Relaxed point defects in HgPbP14 (Pnma)

Each is one defect in a periodic cell, named by the atoms that it adds and removes. Nearby atoms may have rearranged, and its site needn't be the most stable one. Unless it was free, the lattice is the bulk crystal's, which may come from another functional.

One interstitial H atom (HHg4P56Pb4, charge +1), relaxed in r2SCAN:
65
Lattice="0 9.8742 0 0 0 11.0496 13.2217 0 0" pbc="T T T"
P 7.657 5.727 0.963
Pb 2.339 6.942 1.007
P 7.661 9.113 0.966
P 7.769 2.481 1.153
H 2.039 9.344 1.269
P 1.789 0.826 1.604
P 1.77 4.327 1.601
P 12.816 0.783 1.743
P 8.876 7.417 1.676
P 12.814 4.153 1.779
P 12.873 7.346 1.761
P 8.961 0.776 1.895
P 8.956 4.188 1.887
P 5.82 5.772 2.338
P 5.815 9.077 2.334
P 5.95 2.484 2.451
P 12.497 2.452 3.149
P 12.413 5.768 3.225
P 12.474 9 3.156
P 2.358 0.781 3.734
P 2.325 4.143 3.718
P 6.243 7.427 3.722
P 6.286 0.776 3.811
P 6.288 4.196 3.813
P 2.318 7.355 3.832
P 8.446 0.489 3.997
P 8.449 4.478 3.993
P 1.123 2.454 4.462
Pb 8.917 7.406 4.488
P 1.077 9.042 4.526
P 1.042 5.721 4.596
Hg 9.091 2.481 5.462
Hg 4.225 7.428 5.531
P 12.213 0.761 6.518
Pb 4.415 2.509 6.498
P 12.224 4.176 6.499
P 12.108 7.423 6.713
P 4.849 5.434 7.019
P 4.838 9.418 7.024
P 10.983 2.476 7.159
P 7.009 5.718 7.206
P 7 9.136 7.21
P 7.065 2.489 7.297
P 10.905 5.712 7.413
P 10.89 9.113 7.433
P 0.813 0.819 7.906
P 0.82 4.138 7.885
P 0.692 7.432 8.036
P 7.337 7.429 8.572
P 7.464 0.836 8.69
P 7.477 4.144 8.683
P 4.335 5.722 9.124
P 4.314 9.13 9.127
P 0.334 2.491 9.26
P 4.445 2.499 9.302
P 0.331 5.705 9.369
P 0.322 9.141 9.399
P 11.39 5.424 9.524
P 11.38 9.41 9.545
P 5.514 7.43 9.868
Pb 10.841 2.486 9.964
P 5.617 0.793 10.057
P 5.64 4.188 10.052
Hg 2.461 2.624 10.793
Hg 10.722 7.413 11.008

One interstitial H atom (HHg4P56Pb4, charge -1), loosely relaxed in r2SCAN:
65
Lattice="0 9.8742 0 0 0 11.0496 13.2217 0 0" pbc="T T T"
Hg 10.659 7.408 0.05
Pb 2.319 7.404 1.036
P 7.643 9.163 0.993
P 7.598 5.733 1.054
P 7.739 2.497 1.245
H 5.667 0.699 1.406
P 1.839 0.479 1.488
P 1.845 4.438 1.492
P 12.899 0.746 1.678
P 12.905 4.169 1.676
P 8.802 7.439 1.75
P 12.844 7.397 1.759
P 8.95 4.208 1.93
P 8.961 0.799 1.956
P 5.762 9.325 2.172
P 5.837 5.787 2.516
P 5.959 2.51 2.583
P 12.565 2.461 3.037
P 12.437 5.745 3.149
P 12.44 9.048 3.157
P 2.36 0.76 3.59
P 2.358 4.167 3.598
P 2.278 7.394 3.82
P 6.301 7.437 3.828
P 6.256 0.762 3.889
P 6.354 4.213 3.945
P 8.422 0.455 4.036
P 8.52 4.483 4.065
P 1.165 2.461 4.334
P 1.053 5.706 4.521
P 1.064 9.095 4.519
Pb 8.87 7.333 4.591
Hg 4.275 7.376 5.405
Hg 9.067 2.431 5.486
Pb 4.348 2.503 6.441
P 12.133 0.767 6.536
P 12.127 4.161 6.534
P 12.018 7.403 6.722
P 4.737 9.381 6.929
P 4.753 5.403 6.988
P 10.913 2.463 7.238
P 6.913 5.676 7.211
P 6.894 9.097 7.15
P 6.982 2.478 7.267
P 10.828 5.697 7.47
P 10.828 9.109 7.467
P 0.743 0.815 7.906
P 0.742 4.122 7.903
P 0.616 7.406 8.021
P 7.351 0.8 8.63
P 7.214 7.41 8.55
P 7.364 4.107 8.699
P 4.2 9.105 9.016
P 4.223 5.69 9.082
P 0.32 2.471 9.292
P 4.292 2.474 9.264
P 0.273 5.697 9.38
P 0.27 9.117 9.384
P 11.336 5.425 9.573
P 11.333 9.389 9.572
P 5.379 7.416 9.826
P 5.487 0.76 9.942
P 5.502 4.146 10.036
Pb 10.859 2.466 10.052
Hg 2.461 2.455 11.011

One interstitial H atom (HHg4P56Pb4, atomic moments summing to 0.5 μB), loosely relaxed in r2SCAN:
65
Lattice="0 9.8742 0 0 0 11.0496 13.2217 0 0" pbc="T T T"
Hg 10.733 7.414 0.011
P 7.636 5.743 1.01
Pb 2.265 7.375 1.003
P 7.695 9.15 0.977
P 7.772 2.495 1.193
H 5.195 0.245 1.411
P 1.818 0.474 1.482
P 1.82 4.444 1.498
P 12.879 0.751 1.683
P 12.881 4.169 1.693
P 8.857 7.43 1.714
P 12.826 7.394 1.779
P 8.987 0.807 1.938
P 8.961 4.208 1.912
P 5.89 9.18 2.299
P 5.825 5.782 2.415
P 5.971 2.51 2.517
P 12.558 2.459 3.055
P 12.419 5.744 3.17
P 12.425 9.053 3.166
P 2.353 0.756 3.58
P 2.349 4.172 3.599
P 2.26 7.398 3.814
P 6.294 0.802 3.868
P 6.307 4.219 3.876
P 6.256 7.357 3.856
P 8.45 0.488 4.03
P 8.475 4.478 4.028
P 1.168 2.46 4.339
P 1.044 5.706 4.531
Pb 8.921 7.367 4.547
P 1.053 9.101 4.521
Hg 9.055 2.483 5.525
Hg 4.155 7.405 5.496
P 12.141 0.772 6.526
Pb 4.288 2.521 6.514
P 12.145 4.166 6.525
P 12.03 7.411 6.712
P 4.753 5.433 7.026
P 4.747 9.409 6.978
P 10.927 2.471 7.232
P 6.916 5.707 7.212
P 6.906 9.121 7.168
P 6.963 2.5 7.272
P 10.842 5.704 7.452
P 10.837 9.113 7.455
P 0.763 0.82 7.886
P 0.767 4.128 7.887
P 0.634 7.412 8.003
P 7.379 0.831 8.634
P 7.238 7.431 8.559
P 7.375 4.133 8.69
P 4.233 5.72 9.125
P 4.22 9.135 9.074
P 0.35 2.476 9.274
P 4.309 2.5 9.321
P 0.301 5.703 9.364
P 0.3 9.123 9.367
P 11.363 5.427 9.555
P 11.361 9.398 9.557
P 5.411 7.441 9.848
P 5.529 0.797 9.978
Pb 10.901 2.471 10.041
P 5.531 4.179 10.052
Hg 2.436 2.461 11.028
